Relaxed structures: Fm-3m Al(100) on C2/m Y2Si2O7(110)

10 cells of Al(100) on 3 of Y2Si2O7(110), with [001] along [1-1-2]; the film is strained by +2.4% and −2.1% in the plane and +0.1% along its normal. The learned potential PET-MAD placed the film on the substrate, for up to three pairs of terminations. DFT then relaxed up to 6 Å on each side of the interface, with the rest of the substrate held and the rest of the film rigid, and the same atoms of each slab alone.

The slab of C2/m Y2Si2O7(110) alone (84 O, 24 Si and 24 Y atoms), relaxed in r2SCAN+rVV10:
132
Lattice="-5.4169 5.6056 0 -8.7362 -5.6056 0 0 0 33.6" pbc="T T F"
O -9.128 -2.878 6.566
O -9.827 2.728 6.566
O -5.109 2.728 6.566
O -11.315 0.401 6.827
O -6.598 0.401 6.827
O -1.88 0.401 6.827
Y -12.317 -1.481 7.178
Y -7.6 -1.481 7.178
Y -2.882 -1.481 7.178
Si -9.954 -3.903 7.51
Si -10.653 1.703 7.51
Si -5.935 1.703 7.51
O -11.086 -2.922 8.237
O -6.369 -2.922 8.237
O -7.068 2.684 8.237
O -9.001 -4.424 8.767
O -9.7 1.182 8.767
O -4.983 1.182 8.767
O -13.012 -1.078 9.179
O -8.294 -1.078 9.179
O -3.577 -1.078 9.179
Si -13.89 0.114 9.886
Si -9.172 0.114 9.886
Si -4.455 0.114 9.886
Y -11.562 -2.514 10.38
Y -6.844 -2.514 10.38
Y -7.544 3.091 10.38
O -10.412 -0.574 10.679
O -5.694 -0.574 10.679
O -0.977 -0.574 10.679
O -7.557 -4.586 10.886
O -8.256 1.02 10.886
O -3.538 1.02 10.886
O -10.114 -3.242 12.03
O -5.396 -3.242 12.03
O -6.095 2.363 12.03
O -7.99 -1.589 12.06
O -3.272 -1.589 12.06
O -3.971 4.017 12.06
Y -11.533 0.287 12.459
Y -6.815 0.287 12.459
Y -2.098 0.287 12.459
Si -9.19 -2.243 12.931
Si -4.472 -2.243 12.931
Si -5.171 3.362 12.931
O -10.114 -1.099 13.64
O -5.396 -1.099 13.64
O -6.095 4.506 13.64
O -8.475 -3.125 14.106
O -9.174 2.48 14.106
O -4.457 2.48 14.106
O -12.253 0.454 14.572
O -7.535 0.454 14.572
O -2.818 0.454 14.572
Si -7.76 -4.007 15.281
Si -8.46 1.598 15.281
Si -3.742 1.598 15.281
Y -10.834 -0.932 15.754
Y -6.116 -0.932 15.754
Y -6.815 4.674 15.754
O -8.96 -4.662 16.152
O -6.836 -3.008 16.182
O -9.659 0.944 16.152
O -4.942 0.944 16.152
O -7.535 2.597 16.182
O -2.818 2.597 16.182
O -9.415 -1.68 17.414
O -4.697 -1.68 17.414
O -12.008 -0.026 17.443
O -7.291 -0.026 17.443
O -2.573 -0.026 17.443
O -5.396 3.926 17.414
Y -10.135 -3.756 17.842
Y -10.834 1.849 17.842
Y -6.116 1.849 17.842
Si -13.208 -0.68 18.315
Si -8.49 -0.68 18.315
Si -3.773 -0.68 18.315
O -8.715 -5.142 19.023
O -9.415 0.463 19.023
O -4.697 0.463 19.023
O -12.493 -1.563 19.489
O -7.776 -1.563 19.489
O -3.058 -1.563 19.489
O -6.137 -3.588 19.956
O -6.836 2.017 19.956
O -2.119 2.017 19.956
Si -11.779 -2.445 20.664
Si -7.061 -2.445 20.664
Si -7.76 3.161 20.664
Y -10.135 0.631 21.137
Y -5.417 0.631 21.137
Y -0.699 0.631 21.137
O -8.261 -3.099 21.535
O -8.96 2.506 21.535
O -4.242 2.506 21.535
O -10.855 -1.446 21.565
O -6.137 -1.446 21.565
O -6.836 4.16 21.565
O -13.415 -0.099 22.702
O -8.697 -0.099 22.702
O -3.98 -0.099 22.702
O -11.255 1.496 22.919
O -6.537 1.496 22.919
O -1.819 1.496 22.919
Y -9.401 -2.171 23.213
Y -4.683 -2.171 23.213
Y -5.382 3.435 23.213
Si -12.494 0.802 23.705
Si -7.777 0.801 23.705
Si -3.059 0.802 23.705
O -7.955 -3.619 24.425
O -8.653 1.987 24.425
O -3.936 1.987 24.425
O -11.963 -0.291 24.801
O -7.244 -0.292 24.8
O -2.527 -0.291 24.801
O -9.87 -1.769 25.356
O -5.152 -1.769 25.357
O -5.851 3.837 25.356
Si -11.018 -0.796 26.069
Si -6.3 -0.797 26.068
Si -1.583 -0.797 26.069
Y -8.658 -3.217 26.428
Y -9.357 2.388 26.428
Y -4.64 2.389 26.428
O -10.369 0.509 26.753
O -5.652 0.509 26.752
O -0.934 0.509 26.753
O -11.844 -1.819 27.01
O -7.127 -1.819 27.01
O -7.825 3.786 27.011
